Relaxed structures from a DFT study of an adlayer of OH on Si-terminated TaSi2(10-12)

They can include metastable forms and reference structures, such as a clean host or a free molecule. Learned potentials proposed many of the starting structures, and made any amorphous part.

A slab (H6O6Si60Ta27), relaxed in rev-vdW-DF2 with the first 45 atoms held:
99
Lattice="14.3049 0 0 -4.6427 10.6756 0 0 0 25" pbc="T T F"
Si 10.787 1.638 6
Si 6.519 2.264 6.038
Si -0.298 5.197 6
Si 9.74 5.822 6.038
Si 2.923 8.755 6
Si -1.344 9.381 6.038
Si 13.721 0.529 6.488
Si 2.636 4.087 6.488
Si 5.857 7.646 6.488
Ta 8.317 0.564 6.88
Si 4.068 1.101 6.86
Ta 11.538 4.123 6.88
Si 7.289 4.66 6.86
Ta 0.454 7.681 6.88
Si 10.509 8.218 6.86
Ta 0.257 3.004 7.31
Ta 3.478 6.563 7.31
Ta 6.698 10.121 7.31
Ta 1.67 0.107 7.74
Ta 4.891 3.665 7.74
Ta 8.112 7.224 7.74
Si 9.069 3.049 7.759
Si -2.015 6.607 7.759
Si 1.205 10.166 7.759
Si 12.182 1.921 8.132
Si 1.098 5.48 8.132
Si 4.319 9.038 8.132
Si 6.761 2.045 8.581
Si 2.493 2.671 8.62
Si 9.981 5.604 8.581
Si 5.714 6.229 8.62
Si -1.103 9.162 8.581
Si 8.935 9.788 8.62
Si 9.695 0.936 9.069
Si -1.389 4.494 9.069
Si 1.831 8.053 9.069
Si 0.042 1.508 9.442
Si 3.263 5.067 9.442
Si 6.483 8.625 9.442
Ta 4.291 0.971 9.461
Ta 7.512 4.53 9.461
Ta 10.733 8.088 9.461
Ta 10.536 3.411 9.891
Ta -0.548 6.97 9.891
Ta 2.672 10.528 9.891
Ta 11.947 0.513 10.296
Si 5.051 3.438 10.288
Ta 0.867 4.065 10.303
Si 8.266 7.005 10.304
Ta 4.087 7.628 10.301
Si -2.81 10.57 10.309
Si 8.179 2.321 10.7
Si 11.395 5.877 10.697
Si 0.31 9.436 10.706
Si 12.752 3.073 11.169
Si 5.954 6.044 11.222
Si 9.128 9.58 11.222
Si 4.907 10.184 11.164
Si 2.709 2.485 11.278
Si 1.688 6.616 11.263
Si 5.652 1.371 11.696
Si 8.861 4.949 11.702
Si -2.21 8.479 11.738
Ta 0.266 1.436 12.003
Ta 3.547 4.968 11.999
Ta 6.736 8.533 12.011
Si -0.736 5.468 12.126
Si 10.354 1.905 12.191
Si 2.514 9.026 12.163
Ta 3.304 0.255 12.403
Ta 6.507 3.827 12.366
Ta 9.726 7.376 12.4
Ta 7.901 0.867 12.84
Ta 11.098 4.414 12.843
Ta 0.046 7.977 12.845
Si 12.171 0.247 12.938
Si 4.384 7.38 12.936
Si 0.934 3.865 12.951
Si -3.687 9.932 13.145
Si 4.168 2.708 13.254
Si 7.305 6.258 13.276
Si 8.724 3.214 13.534
Si -2.292 6.719 13.505
Si 0.893 10.328 13.522
Si 12.75 2.574 13.578
Si 4.905 9.71 13.569
Si 2.243 5.554 14.09
O 9.906 8.788 14.298
O 1.225 6.902 14.424
H 9.003 9.058 14.583
O 6.569 0.476 14.681
O 9.765 4.036 14.683
O -1.362 7.601 14.713
H 6.175 1.304 15.03
H 9.38 4.862 15.045
H -1.793 8.422 15.029
H 0.842 6.925 15.324
O 2.633 5.23 15.673
H 3.281 4.513 15.779

A slab (H6O6Si60Ta27), relaxed in rev-vdW-DF2 with the first 45 atoms held:
99
Lattice="14.3049 0 0 -4.6427 10.6756 0 0 0 25" pbc="T T F"
Si 10.787 1.638 6
Si 6.519 2.264 6.038
Si -0.298 5.197 6
Si 9.74 5.822 6.038
Si 2.923 8.755 6
Si -1.344 9.381 6.038
Si 13.721 0.529 6.488
Si 2.636 4.087 6.488
Si 5.857 7.646 6.488
Ta 8.317 0.564 6.88
Si 4.068 1.101 6.86
Ta 11.538 4.123 6.88
Si 7.289 4.66 6.86
Ta 0.454 7.681 6.88
Si 10.509 8.218 6.86
Ta 0.257 3.004 7.31
Ta 3.478 6.563 7.31
Ta 6.698 10.121 7.31
Ta 1.67 0.107 7.74
Ta 4.891 3.665 7.74
Ta 8.112 7.224 7.74
Si 9.069 3.049 7.759
Si -2.015 6.607 7.759
Si 1.205 10.166 7.759
Si 12.182 1.921 8.132
Si 1.098 5.48 8.132
Si 4.319 9.038 8.132
Si 6.761 2.045 8.581
Si 2.493 2.671 8.62
Si 9.981 5.604 8.581
Si 5.714 6.229 8.62
Si -1.103 9.162 8.581
Si 8.935 9.788 8.62
Si 9.695 0.936 9.069
Si -1.389 4.494 9.069
Si 1.831 8.053 9.069
Si 0.042 1.508 9.442
Si 3.263 5.067 9.442
Si 6.483 8.625 9.442
Ta 4.291 0.971 9.461
Ta 7.512 4.53 9.461
Ta 10.733 8.088 9.461
Ta 10.536 3.411 9.891
Ta -0.548 6.97 9.891
Ta 2.672 10.528 9.891
Ta 11.946 0.515 10.301
Si 5.049 3.436 10.289
Ta 0.866 4.065 10.303
Si 8.267 7.003 10.305
Ta 4.085 7.627 10.3
Si -2.811 10.569 10.309
Si 8.176 2.32 10.699
Si 11.395 5.879 10.695
Si 0.309 9.436 10.706
Si 12.753 3.077 11.17
Si 5.949 6.04 11.209
Si 9.128 9.578 11.221
Si 4.907 10.186 11.168
Si 2.709 2.484 11.28
Si 1.687 6.616 11.264
Si 5.652 1.37 11.698
Si 8.86 4.951 11.724
Si -2.21 8.477 11.739
Ta 0.267 1.434 12.003
Ta 3.544 4.967 11.999
Ta 6.733 8.527 12.013
Si -0.737 5.47 12.123
Si 10.352 1.9 12.168
Si 2.513 9.027 12.161
Ta 3.303 0.254 12.403
Ta 6.504 3.827 12.368
Ta 9.728 7.376 12.399
Ta 7.903 0.867 12.843
Ta 11.105 4.407 12.838
Ta 0.046 7.976 12.845
Si 12.173 0.234 12.944
Si 4.384 7.37 12.934
Si 0.927 3.863 12.951
Si -3.688 9.93 13.145
Si 4.169 2.708 13.256
Si 7.27 6.251 13.27
Si 8.728 3.205 13.537
Si -2.293 6.714 13.507
Si 0.891 10.328 13.524
Si 12.729 2.542 13.576
Si 4.885 9.69 13.57
Si 2.239 5.546 14.091
O 9.906 8.776 14.292
O 1.224 6.898 14.422
H 9.005 9.04 14.586
O 6.563 0.48 14.684
O 9.761 4.047 14.683
O -1.36 7.598 14.714
H 6.165 1.313 15.018
H -1.795 8.417 15.031
H 0.84 6.922 15.321
H 10.183 3.486 15.361
O 2.625 5.223 15.675
H 3.282 4.513 15.783

A slab (H6O6Si60Ta27), relaxed in rev-vdW-DF2 with the first 45 atoms held:
99
Lattice="14.3049 0 0 -4.6427 10.6756 0 0 0 25" pbc="T T F"
Si 10.787 1.638 6
Si 6.519 2.264 6.038
Si -0.298 5.197 6
Si 9.74 5.822 6.038
Si 2.923 8.755 6
Si -1.344 9.381 6.038
Si 13.721 0.529 6.488
Si 2.636 4.087 6.488
Si 5.857 7.646 6.488
Ta 8.317 0.564 6.88
Si 4.068 1.101 6.86
Ta 11.538 4.123 6.88
Si 7.289 4.66 6.86
Ta 0.454 7.681 6.88
Si 10.509 8.218 6.86
Ta 0.257 3.004 7.31
Ta 3.478 6.563 7.31
Ta 6.698 10.121 7.31
Ta 1.67 0.107 7.74
Ta 4.891 3.665 7.74
Ta 8.112 7.224 7.74
Si 9.069 3.049 7.759
Si -2.015 6.607 7.759
Si 1.205 10.166 7.759
Si 12.182 1.921 8.132
Si 1.098 5.48 8.132
Si 4.319 9.038 8.132
Si 6.761 2.045 8.581
Si 2.493 2.671 8.62
Si 9.981 5.604 8.581
Si 5.714 6.229 8.62
Si -1.103 9.162 8.581
Si 8.935 9.788 8.62
Si 9.695 0.936 9.069
Si -1.389 4.494 9.069
Si 1.831 8.053 9.069
Si 0.042 1.508 9.442
Si 3.263 5.067 9.442
Si 6.483 8.625 9.442
Ta 4.291 0.971 9.461
Ta 7.512 4.53 9.461
Ta 10.733 8.088 9.461
Ta 10.536 3.411 9.891
Ta -0.548 6.97 9.891
Ta 2.672 10.528 9.891
Ta 11.957 0.508 10.313
Si 5.063 3.446 10.304
Ta 0.867 4.061 10.269
Si 8.281 6.989 10.296
Ta 4.093 7.627 10.303
Si -2.823 10.557 10.302
Si 8.166 2.319 10.691
Si 11.411 5.872 10.694
Si 0.304 9.438 10.687
Si 12.781 3.066 11.152
Si 5.913 6.013 11.242
Si 2.659 2.463 11.333
Si 1.686 6.658 11.255
Si 9.146 9.582 11.261
Si 4.906 10.215 11.269
Si 5.643 1.359 11.727
Si 8.858 4.918 11.709
Si -2.208 8.465 11.705
Ta 0.276 1.404 12.027
Ta 3.497 4.964 11.957
Ta 6.724 8.497 11.999
Si 2.445 9.06 12.125
Si 10.351 1.942 12.162
Si -0.685 5.508 12.198
Ta 3.316 0.192 12.362
Ta 6.541 3.785 12.381
Ta 9.735 7.357 12.389
Ta 7.898 0.931 12.845
Ta 11.109 4.445 12.819
Ta 0.056 8.03 12.849
Si 12.19 0.494 12.943
Si 1.09 3.981 12.888
Si 4.284 7.658 12.926
Si 7.355 6.218 13.214
Si -3.704 9.812 13.242
Si 4.169 2.782 13.28
Si -2.331 6.767 13.542
Si -1.269 2.949 13.58
Si 8.857 3.331 13.622
Si 0.957 10.504 13.64
Si 2.726 6.105 14.087
Si 5.865 9.692 14.072
O 1.358 7.104 14.44
O 4.471 10.635 14.457
O -1.306 7.635 14.693
O 3.904 2.836 14.959
H -1.73 8.458 15.02
H 0.917 6.911 15.292
H 3.781 1.971 15.389
H 4.247 10.673 15.405
H 3.438 4.661 15.621
O 3.03 5.556 15.612
O 6.231 9.307 15.645
H 6.954 8.668 15.751

A slab (H9O9Si60Ta27), relaxed in rev-vdW-DF2 with the first 45 atoms held:
105
Lattice="14.3049 0 0 -4.6427 10.6756 0 0 0 25" pbc="T T F"
Si 10.787 1.638 6
Si 6.519 2.264 6.038
Si -0.298 5.197 6
Si 9.74 5.822 6.038
Si 2.923 8.755 6
Si -1.344 9.381 6.038
Si 13.721 0.529 6.488
Si 2.636 4.087 6.488
Si 5.857 7.646 6.488
Ta 8.317 0.564 6.88
Si 4.068 1.101 6.86
Ta 11.538 4.123 6.88
Si 7.289 4.66 6.86
Ta 0.454 7.681 6.88
Si 10.509 8.218 6.86
Ta 0.257 3.004 7.31
Ta 3.478 6.563 7.31
Ta 6.698 10.121 7.31
Ta 1.67 0.107 7.74
Ta 4.891 3.665 7.74
Ta 8.112 7.224 7.74
Si 9.069 3.049 7.759
Si -2.015 6.607 7.759
Si 1.205 10.166 7.759
Si 12.182 1.921 8.132
Si 1.098 5.48 8.132
Si 4.319 9.038 8.132
Si 6.761 2.045 8.581
Si 2.493 2.671 8.62
Si 9.981 5.604 8.581
Si 5.714 6.229 8.62
Si -1.103 9.162 8.581
Si 8.935 9.788 8.62
Si 9.695 0.936 9.069
Si -1.389 4.494 9.069
Si 1.831 8.053 9.069
Si 0.042 1.508 9.442
Si 3.263 5.067 9.442
Si 6.483 8.625 9.442
Ta 4.291 0.971 9.461
Ta 7.512 4.53 9.461
Ta 10.733 8.088 9.461
Ta 10.536 3.411 9.891
Ta -0.548 6.97 9.891
Ta 2.672 10.528 9.891
Ta 11.95 0.513 10.291
Si 5.056 3.451 10.299
Ta 0.862 4.066 10.294
Si 8.275 7.002 10.303
Ta 4.096 7.637 10.299
Si -2.819 10.56 10.296
Si 8.174 2.318 10.701
Si 11.401 5.875 10.691
Si 0.316 9.424 10.698
Si 12.759 3.071 11.165
Si 1.673 6.618 11.248
Si 9.135 9.581 11.225
Si 2.67 2.498 11.322
Si 5.95 6.062 11.255
Si 4.892 10.178 11.264
Si 5.662 1.366 11.721
Si 8.876 4.948 11.693
Si -2.206 8.471 11.734
Ta 0.276 1.429 11.998
Ta 3.533 4.991 11.97
Ta 6.748 8.536 11.996
Si -0.737 5.464 12.12
Si 2.46 9.052 12.128
Si 10.357 1.908 12.16
Ta 3.294 0.231 12.349
Ta 6.532 3.833 12.357
Ta 9.737 7.369 12.395
Ta 11.108 4.415 12.834
Ta 0.046 7.964 12.844
Si 12.165 0.283 12.921
Ta 7.901 0.866 12.857
Si 4.128 7.457 12.919
Si 0.914 3.874 12.958
Si -3.674 9.935 13.145
Si 4.19 2.822 13.255
Si 7.365 6.278 13.268
Si 8.741 3.217 13.511
Si -2.288 6.715 13.501
Si 0.847 10.328 13.544
Si 12.75 2.563 13.585
Si 2.303 5.518 14.104
Si 5.424 9.08 14.097
O 9.925 8.791 14.302
O 1.248 6.856 14.427
O 4.445 10.467 14.43
H 9.027 9.06 14.598
O 6.5 0.526 14.706
O 9.773 4.036 14.672
O -1.351 7.588 14.712
H 6.059 1.342 15.03
O 4.067 2.616 14.968
H 9.38 4.87 15.008
H -1.776 8.412 15.028
H 3.52 1.838 15.195
H 0.816 6.83 15.304
H 4.04 10.476 15.321
H 3.244 4.323 15.709
O 2.691 5.134 15.665
O 5.798 8.751 15.688
H 6.247 7.896 15.809

A slab (H9O9Si60Ta27), relaxed in rev-vdW-DF2 with the first 45 atoms held:
105
Lattice="14.3049 0 0 -4.6427 10.6756 0 0 0 25" pbc="T T F"
Si 10.787 1.638 6
Si 6.519 2.264 6.038
Si -0.298 5.197 6
Si 9.74 5.822 6.038
Si 2.923 8.755 6
Si -1.344 9.381 6.038
Si 13.721 0.529 6.488
Si 2.636 4.087 6.488
Si 5.857 7.646 6.488
Ta 8.317 0.564 6.88
Si 4.068 1.101 6.86
Ta 11.538 4.123 6.88
Si 7.289 4.66 6.86
Ta 0.454 7.681 6.88
Si 10.509 8.218 6.86
Ta 0.257 3.004 7.31
Ta 3.478 6.563 7.31
Ta 6.698 10.121 7.31
Ta 1.67 0.107 7.74
Ta 4.891 3.665 7.74
Ta 8.112 7.224 7.74
Si 9.069 3.049 7.759
Si -2.015 6.607 7.759
Si 1.205 10.166 7.759
Si 12.182 1.921 8.132
Si 1.098 5.48 8.132
Si 4.319 9.038 8.132
Si 6.761 2.045 8.581
Si 2.493 2.671 8.62
Si 9.981 5.604 8.581
Si 5.714 6.229 8.62
Si -1.103 9.162 8.581
Si 8.935 9.788 8.62
Si 9.695 0.936 9.069
Si -1.389 4.494 9.069
Si 1.831 8.053 9.069
Si 0.042 1.508 9.442
Si 3.263 5.067 9.442
Si 6.483 8.625 9.442
Ta 4.291 0.971 9.461
Ta 7.512 4.53 9.461
Ta 10.733 8.088 9.461
Ta 10.536 3.411 9.891
Ta -0.548 6.97 9.891
Ta 2.672 10.528 9.891
Ta 11.955 0.507 10.3
Si 5.052 3.443 10.3
Ta 0.861 4.06 10.295
Si 8.286 7.003 10.309
Ta 4.078 7.635 10.289
Si -2.838 10.547 10.293
Si 8.169 2.315 10.708
Si 11.398 5.879 10.703
Si 0.304 9.427 10.701
Si 12.767 3.057 11.166
Si 5.909 6.035 11.166
Si 1.671 6.617 11.249
Si 2.667 2.488 11.318
Si 9.156 9.574 11.262
Si 4.892 10.171 11.259
Si 5.659 1.359 11.735
Si 8.88 4.933 11.685
Si -2.229 8.465 11.717
Ta 0.293 1.392 12.011
Ta 3.534 4.985 11.97
Ta 6.723 8.501 11.971
Si 10.369 1.886 12.139
Si -0.748 5.465 12.135
Si 2.456 9.036 12.131
Ta 3.269 0.222 12.347
Ta 6.518 3.849 12.378
Ta 9.713 7.365 12.463
Ta 11.125 4.397 12.821
Ta 0.029 7.954 12.842
Si 12.188 0.219 12.934
Ta 7.903 0.851 12.863
Si 0.925 3.859 12.947
Si 4.133 7.469 12.924
Si 7.348 6.299 13.245
Si 4.185 2.808 13.251
Si -3.687 9.83 13.263
Si 8.736 3.192 13.504
Si -2.318 6.736 13.536
Si 0.834 10.312 13.542
Si 12.707 2.496 13.572
Si 2.311 5.551 14.095
Si 5.501 9.086 14.094
O 8.627 6.674 14.441
O 1.243 6.867 14.425
O 4.449 10.426 14.43
O 6.498 0.502 14.708
O 9.758 4.088 14.677
O -1.326 7.606 14.714
H 9.076 5.891 14.837
H 6.069 1.323 15.034
O 4.053 2.614 14.963
H -1.754 8.451 14.98
H 3.5 1.844 15.204
H 0.8 6.836 15.297
H 4.016 10.401 15.306
H 10.192 3.549 15.365
H 3.237 4.33 15.689
O 2.685 5.143 15.652
O 5.925 8.777 15.671
H 6.69 8.182 15.757

A slab (H9O9Si60Ta27), relaxed in rev-vdW-DF2 with the first 45 atoms held:
105
Lattice="14.3049 0 0 -4.6427 10.6756 0 0 0 25" pbc="T T F"
Si 10.787 1.638 6
Si 6.519 2.264 6.038
Si -0.298 5.197 6
Si 9.74 5.822 6.038
Si 2.923 8.755 6
Si -1.344 9.381 6.038
Si 13.721 0.529 6.488
Si 2.636 4.087 6.488
Si 5.857 7.646 6.488
Ta 8.317 0.564 6.88
Si 4.068 1.101 6.86
Ta 11.538 4.123 6.88
Si 7.289 4.66 6.86
Ta 0.454 7.681 6.88
Si 10.509 8.218 6.86
Ta 0.257 3.004 7.31
Ta 3.478 6.563 7.31
Ta 6.698 10.121 7.31
Ta 1.67 0.107 7.74
Ta 4.891 3.665 7.74
Ta 8.112 7.224 7.74
Si 9.069 3.049 7.759
Si -2.015 6.607 7.759
Si 1.205 10.166 7.759
Si 12.182 1.921 8.132
Si 1.098 5.48 8.132
Si 4.319 9.038 8.132
Si 6.761 2.045 8.581
Si 2.493 2.671 8.62
Si 9.981 5.604 8.581
Si 5.714 6.229 8.62
Si -1.103 9.162 8.581
Si 8.935 9.788 8.62
Si 9.695 0.936 9.069
Si -1.389 4.494 9.069
Si 1.831 8.053 9.069
Si 0.042 1.508 9.442
Si 3.263 5.067 9.442
Si 6.483 8.625 9.442
Ta 4.291 0.971 9.461
Ta 7.512 4.53 9.461
Ta 10.733 8.088 9.461
Ta 10.536 3.411 9.891
Ta -0.548 6.97 9.891
Ta 2.672 10.528 9.891
Ta 11.956 0.506 10.296
Si 5.054 3.447 10.3
Ta 0.86 4.071 10.298
Si 8.293 7.005 10.33
Ta 4.083 7.636 10.287
Si -2.82 10.547 10.301
Si 8.174 2.313 10.704
Si 11.389 5.892 10.698
Si 0.316 9.418 10.693
Si 5.922 6.035 11.145
Si 12.76 3.077 11.159
Si 2.665 2.488 11.322
Si 1.678 6.623 11.254
Si 9.131 9.541 11.261
Si 4.894 10.17 11.264
Si 5.669 1.362 11.73
Si 8.89 4.934 11.667
Si -2.261 8.435 11.782
Ta 0.265 1.419 11.999
Ta 3.543 4.99 11.972
Ta 6.721 8.497 11.994
Si 10.367 1.901 12.141
Si -0.769 5.458 12.096
Si 2.48 9.051 12.143
Ta 3.306 0.215 12.343
Ta 6.528 3.854 12.376
Ta 9.724 7.335 12.545
Ta 11.136 4.435 12.819
Ta 0.022 7.959 12.818
Si 12.136 0.26 12.92
Ta 7.914 0.862 12.864
Si 4.131 7.457 12.921
Si 0.898 3.873 12.953
Si -3.632 9.976 13.163
Si 4.184 2.809 13.251
Si 7.262 6.262 13.277
Si 8.743 3.199 13.503
Si 0.863 10.304 13.528
Si 12.723 2.534 13.573
Si -2.131 6.753 13.668
Si 2.262 5.528 14.092
Si 5.464 9.076 14.104
O 10.021 8.848 14.313
O 8.636 6.551 14.392
O 1.216 6.867 14.438
O 4.454 10.449 14.438
O 6.505 0.486 14.711
O 9.773 4.103 14.672
H 9.137 9.075 14.672
H 9.063 5.748 14.781
H 6.061 1.295 15.049
O 4.046 2.604 14.96
H 3.495 1.831 15.194
H 0.824 6.835 15.332
H 3.985 10.402 15.296
H 10.219 3.569 15.357
O 2.669 5.14 15.649
H 3.221 4.329 15.688
O 5.835 8.763 15.7
H 6.388 7.974 15.83

A slab (H12O12Si60Ta27), relaxed in rev-vdW-DF2 with the first 45 atoms held:
111
Lattice="14.3049 0 0 -4.6427 10.6756 0 0 0 25" pbc="T T F"
Si 10.787 1.638 6
Si 6.519 2.264 6.038
Si -0.298 5.197 6
Si 9.74 5.822 6.038
Si 2.923 8.755 6
Si -1.344 9.381 6.038
Si 13.721 0.529 6.488
Si 2.636 4.087 6.488
Si 5.857 7.646 6.488
Ta 8.317 0.564 6.88
Si 4.068 1.101 6.86
Ta 11.538 4.123 6.88
Si 7.289 4.66 6.86
Ta 0.454 7.681 6.88
Si 10.509 8.218 6.86
Ta 0.257 3.004 7.31
Ta 3.478 6.563 7.31
Ta 6.698 10.121 7.31
Ta 1.67 0.107 7.74
Ta 4.891 3.665 7.74
Ta 8.112 7.224 7.74
Si 9.069 3.049 7.759
Si -2.015 6.607 7.759
Si 1.205 10.166 7.759
Si 12.182 1.921 8.132
Si 1.098 5.48 8.132
Si 4.319 9.038 8.132
Si 6.761 2.045 8.581
Si 2.493 2.671 8.62
Si 9.981 5.604 8.581
Si 5.714 6.229 8.62
Si -1.103 9.162 8.581
Si 8.935 9.788 8.62
Si 9.695 0.936 9.069
Si -1.389 4.494 9.069
Si 1.831 8.053 9.069
Si 0.042 1.508 9.442
Si 3.263 5.067 9.442
Si 6.483 8.625 9.442
Ta 4.291 0.971 9.461
Ta 7.512 4.53 9.461
Ta 10.733 8.088 9.461
Ta 10.536 3.411 9.891
Ta -0.548 6.97 9.891
Ta 2.672 10.528 9.891
Ta 11.96 0.515 10.308
Si 5.058 3.456 10.326
Ta 0.859 4.083 10.291
Si 8.283 7.016 10.322
Ta 4.087 7.631 10.272
Si -2.833 10.539 10.293
Si 8.179 2.318 10.7
Si 11.402 5.884 10.702
Si 0.307 9.427 10.701
Si 12.784 3.059 11.134
Si 2.681 2.463 11.242
Si 5.917 6.021 11.208
Si 4.895 10.184 11.246
Si 1.676 6.643 11.251
Si 9.149 9.577 11.283
Si 5.659 1.368 11.718
Si -2.209 8.46 11.723
Si 8.848 4.959 11.753
Ta 0.287 1.395 12.008
Ta 3.48 4.974 11.972
Ta 6.706 8.496 11.974
Si 10.366 1.864 12.122
Si -0.717 5.451 12.13
Si 2.465 9.039 12.134
Ta 3.27 0.23 12.352
Ta 6.514 3.832 12.424
Ta 9.768 7.368 12.456
Ta 11.159 4.379 12.784
Si 12.175 0.358 12.937
Ta 7.895 0.858 12.852
Si 1.078 3.744 12.9
Si 4.175 7.512 12.883
Ta 0.054 7.955 12.853
Si 4.128 2.798 13.26
Si 7.364 6.411 13.319
Si -3.671 9.819 13.259
Si 8.815 3.167 13.47
Si -2.281 6.702 13.53
Si 0.84 10.323 13.533
Si 12.89 2.642 13.724
Si 5.614 9.203 14.094
Si 2.516 5.671 14.218
O 6.461 5.23 14.282
O 8.679 6.692 14.447
O 4.459 10.452 14.426
H 5.536 5.488 14.494
O 1.396 6.965 14.467
O 1.276 4.284 14.599
O 6.498 0.522 14.7
O 9.791 4.059 14.673
O -1.274 7.558 14.715
H 9.107 5.889 14.827
H 6.063 1.345 15.014
O 4.108 2.65 14.989
H -1.715 8.393 14.991
H 0.519 4.108 15.216
H 3.553 1.905 15.289
H 4.014 10.392 15.295
O -0.926 2.635 15.376
H 10.21 3.531 15.378
H 1.014 7.039 15.363
H -0.44 1.829 15.633
O 3.339 5.58 15.668
O 5.979 8.873 15.684
H 3.617 4.656 15.843
H 6.757 8.299 15.795

A slab (H12O12Si60Ta27), relaxed in rev-vdW-DF2 with the first 45 atoms held:
111
Lattice="14.3049 0 0 -4.6427 10.6756 0 0 0 25" pbc="T T F"
Si 10.787 1.638 6
Si 6.519 2.264 6.038
Si -0.298 5.197 6
Si 9.74 5.822 6.038
Si 2.923 8.755 6
Si -1.344 9.381 6.038
Si 13.721 0.529 6.488
Si 2.636 4.087 6.488
Si 5.857 7.646 6.488
Ta 8.317 0.564 6.88
Si 4.068 1.101 6.86
Ta 11.538 4.123 6.88
Si 7.289 4.66 6.86
Ta 0.454 7.681 6.88
Si 10.509 8.218 6.86
Ta 0.257 3.004 7.31
Ta 3.478 6.563 7.31
Ta 6.698 10.121 7.31
Ta 1.67 0.107 7.74
Ta 4.891 3.665 7.74
Ta 8.112 7.224 7.74
Si 9.069 3.049 7.759
Si -2.015 6.607 7.759
Si 1.205 10.166 7.759
Si 12.182 1.921 8.132
Si 1.098 5.48 8.132
Si 4.319 9.038 8.132
Si 6.761 2.045 8.581
Si 2.493 2.671 8.62
Si 9.981 5.604 8.581
Si 5.714 6.229 8.62
Si -1.103 9.162 8.581
Si 8.935 9.788 8.62
Si 9.695 0.936 9.069
Si -1.389 4.494 9.069
Si 1.831 8.053 9.069
Si 0.042 1.508 9.442
Si 3.263 5.067 9.442
Si 6.483 8.625 9.442
Ta 4.291 0.971 9.461
Ta 7.512 4.53 9.461
Ta 10.733 8.088 9.461
Ta 10.536 3.411 9.891
Ta -0.548 6.97 9.891
Ta 2.672 10.528 9.891
Ta 11.962 0.525 10.305
Si 5.051 3.447 10.322
Ta 0.861 4.071 10.275
Si 8.272 7.006 10.294
Ta 4.085 7.624 10.276
Si -2.812 10.572 10.308
Si 8.179 2.319 10.703
Si 11.411 5.873 10.685
Si 0.304 9.431 10.694
Si 12.784 3.071 11.132
Si 2.717 2.484 11.237
Si 5.916 6.019 11.235
Si 4.907 10.186 11.239
Si 1.667 6.63 11.258
Si 9.11 9.594 11.316
Si 5.669 1.384 11.706
Si -2.204 8.473 11.729
Si 8.821 4.945 11.774
Ta 0.286 1.433 11.984
Ta 3.484 4.971 12.005
Ta 6.711 8.497 11.978
Si 10.366 1.866 12.133
Si -0.701 5.438 12.149
Si 2.465 9.033 12.12
Ta 9.768 7.334 12.341
Ta 3.312 0.267 12.369
Ta 6.492 3.809 12.445
Ta 7.916 0.842 12.845
Ta 11.149 4.386 12.778
Si 12.194 0.39 12.941
Si 1.072 3.776 12.928
Si 4.165 7.503 12.882
Ta 0.034 7.971 12.852
Si 4.103 2.697 13.257
Si 7.436 6.475 13.335
Si -3.667 9.892 13.256
Si 8.808 3.16 13.484
Si -2.295 6.696 13.5
Si 0.885 10.33 13.509
Si 12.955 2.709 13.735
Si 5.572 9.119 14.098
O 6.559 5.253 14.276
Si 2.483 5.704 14.263
H 5.619 5.486 14.45
O 1.28 6.964 14.426
O 4.482 10.43 14.425
O 8.72 6.855 14.512
O 6.535 0.484 14.705
O 9.779 4.074 14.671
O 1.381 4.302 14.674
O -1.363 7.599 14.703
H 9.168 6.061 14.886
O -3.79 9.556 14.93
H 6.118 1.325 14.993
H -1.861 8.393 15.008
H 9.897 8.822 15.124
H 0.646 4.17 15.324
H 0.941 7.097 15.333
H 4.029 10.395 15.291
O -0.897 2.638 15.389
H 10.214 3.551 15.37
H -0.378 1.844 15.622
O 5.841 8.701 15.7
O 3.227 5.784 15.761
H 6.661 8.194 15.832
H 3.791 6.567 15.884
